Relaxed crystal structures

HgZnSeS (I212121), relaxed in r2SCAN:
{"group": "I2_12_12_1", "cell": {"a": 5.801, "b": 5.829, "c": 11.42}, "sites": [["Hg", "4c", 0, 0.25, 0.3767], ["Zn", "4c", 0, 0.25, 0.885], ["Se", "4a", 0.2862, 0, 0.25], ["S", "4b", 0.25, 0.4687, 0]]}

Cu2Ga3AsSe2S2 (I-4m2), relaxed in r2SCAN:
{"group": "I-4m2", "cell": {"a": 3.873, "c": 27.537}, "sites": [["As", "2a", 0, 0, 0], ["Ga", "4f", 0, 0.5, 0.0526], ["Se", "4e", 0, 0, 0.3937], ["Cu", "4f", 0, 0.5, 0.659], ["S", "4e", 0, 0, 0.2025], ["Ga", "2c", 0, 0.5, 0.25]]}

Cd3InAsSe2S (Pmm2), relaxed in r2SCAN:
{"group": "Pmm2", "cell": {"a": 4.278, "b": 8.587, "c": 6.078}, "sites": [["In", "1a", 0, 0, 0], ["As", "1c", 0.5, 0, 0.2411], ["Cd", "2h", 0.5, 0.2492, 0.4844], ["Se", "2g", 0, 0.2552, 0.7515], ["Cd", "1b", 0, 0.5, 0.0254], ["S", "1d", 0.5, 0.5, 0.2563]]}

Zn3In2As2Se2S (Imm2), relaxed in r2SCAN:
{"group": "Imm2", "cell": {"a": 4.114, "b": 20.547, "c": 5.753}, "sites": [["Zn", "2a", 0, 0, 0.02], ["S", "2b", 0, 0.5, 0.7398], ["Zn", "4d", 0, 0.4082, 0.9874], ["Se", "4d", 0, 0.0908, 0.7355], ["In", "4d", 0, 0.2007, 0.9863], ["As", "4d", 0, 0.3096, 0.7551]]}

MgCd2In2As2Se2S (Imm2), relaxed in r2SCAN:
{"group": "Imm2", "cell": {"a": 4.263, "b": 21.301, "c": 6.044}, "sites": [["Mg", "2a", 0, 0, 0.03], ["S", "2b", 0, 0.5, 0.7406], ["Cd", "4d", 0, 0.4016, 0.9879], ["Se", "4d", 0, 0.0944, 0.7568], ["In", "4d", 0, 0.2024, -0.0174], ["As", "4d", 0, 0.3024, 0.7322]]}

Cd3Ga2As2Se2S (Imm2), relaxed in r2SCAN:
{"group": "Imm2", "cell": {"a": 4.103, "b": 20.953, "c": 5.926}, "sites": [["Cd", "2a", 0, 0, 0.01], ["S", "2b", 0, 0.5, 0.7592], ["Cd", "4d", 0, 0.3927, 0.9632], ["Se", "4d", 0, 0.1039, 0.7509], ["Ga", "4d", 0, 0.2061, -0.0405], ["As", "4d", 0, 0.2947, 0.6911]]}

HgCd2Ga2As2Se2S (Imm2), relaxed in r2SCAN:
{"group": "Imm2", "cell": {"a": 4.111, "b": 20.978, "c": 5.934}, "sites": [["Hg", "2a", 0, 0, 0.01], ["S", "2b", 0, 0.5, 0.7648], ["Cd", "4d", 0, 0.3922, 0.9637], ["Se", "4d", 0, 0.1045, 0.7499], ["Ga", "4d", 0, 0.2063, -0.04], ["As", "4d", 0, 0.2945, 0.691]]}

Cd3InGaAs2Se2S (Cm), relaxed in r2SCAN:
{"group": "Im", "cell": {"a": 6.025, "b": 4.19, "c": 21.167, "beta": 89.81}, "sites": [["Cd", "2a", 0.01, 0, 0], ["S", "2a", 0.7488, 0, 0.4977], ["Cd", "2a", 0.9693, 0, 0.3942], ["Cd", "2a", 0.9646, 0, 0.6016], ["Se", "2a", 0.7424, 0, 0.1011], ["Se", "2a", 0.743, 0, 0.8999], ["Ga", "2a", 0.9615, 0, 0.2002], ["In", "2a", 0.9633, 0, 0.7905], ["As", "2a", 0.7212, 0, 0.293], ["As", "2a", 0.6832, 0, 0.6961]]}

Cd3GaSbSe2S (Pmm2), relaxed in r2SCAN:
{"group": "Pmm2", "cell": {"a": 4.287, "b": 8.538, "c": 6.12}, "sites": [["Ga", "1a", 0, 0, 0], ["Sb", "1c", 0.5, 0, 0.2393], ["Cd", "2h", 0.5, 0.2526, 0.5174], ["Se", "2g", 0, 0.2485, 0.7832], ["Cd", "1b", 0, 0.5, 0.055], ["S", "1d", 0.5, 0.5, 0.2837]]}

Cd2ZnInGaAs2Se2S (Cm), relaxed in r2SCAN:
{"group": "Im", "cell": {"a": 5.96, "b": 4.115, "c": 20.773, "beta": 89.76}, "sites": [["Zn", "2a", 0.015, 0, 0], ["S", "2a", 0.7187, 0, 0.498], ["Cd", "2a", 0.9749, 0, 0.3985], ["Cd", "2a", 0.9729, 0, 0.5977], ["Se", "2a", 0.7598, 0, 0.0951], ["Se", "2a", 0.7578, 0, 0.9068], ["Ga", "2a", 0.9711, 0, 0.1981], ["In", "2a", 0.9706, 0, 0.7936], ["As", "2a", 0.7349, 0, 0.2938], ["As", "2a", 0.6973, 0, 0.6958]]}

Cd3Ga2As2Se2S (Pmn21), relaxed in r2SCAN:
{"group": "Pmn2_1", "cell": {"a": 4.123, "b": 21.106, "c": 5.863}, "sites": [["Ga", "2a", 0, 0.0455, -0.0149], ["As", "2a", 0, 0.1381, 0.7324], ["Cd", "2a", 0, 0.2356, 0.0025], ["Se", "2a", 0, 0.3482, 0.8025], ["Cd", "2a", 0, 0.4529, 0.0491], ["S", "2a", 0, 0.5508, 0.7993], ["Cd", "2a", 0, 0.6532, 0.027], ["Se", "2a", 0, 0.7611, 0.79], ["Ga", "2a", 0, 0.8627, 0], ["As", "2a", 0, 0.952, 0.7286]]}

Cd3Ga2As2Se2S (Cm), relaxed in r2SCAN:
{"group": "Im", "cell": {"a": 5.899, "b": 4.106, "c": 21.003, "beta": 89.96}, "sites": [["Cd", "2a", 0.985, 0, 0], ["S", "2a", 0.7478, 0, 0.1025], ["Ga", "2a", 0.9549, 0, 0.1982], ["As", "2a", 0.6865, 0, 0.2872], ["Cd", "2a", 0.9601, 0, 0.3841], ["Se", "2a", 0.7601, 0, 0.4973], ["Cd", "2a", 0.982, 0, 0.6071], ["As", "2a", 0.6875, 0, 0.7001], ["Ga", "2a", 0.9544, 0, 0.7891], ["Se", "2a", 0.7473, 0, 0.8914]]}
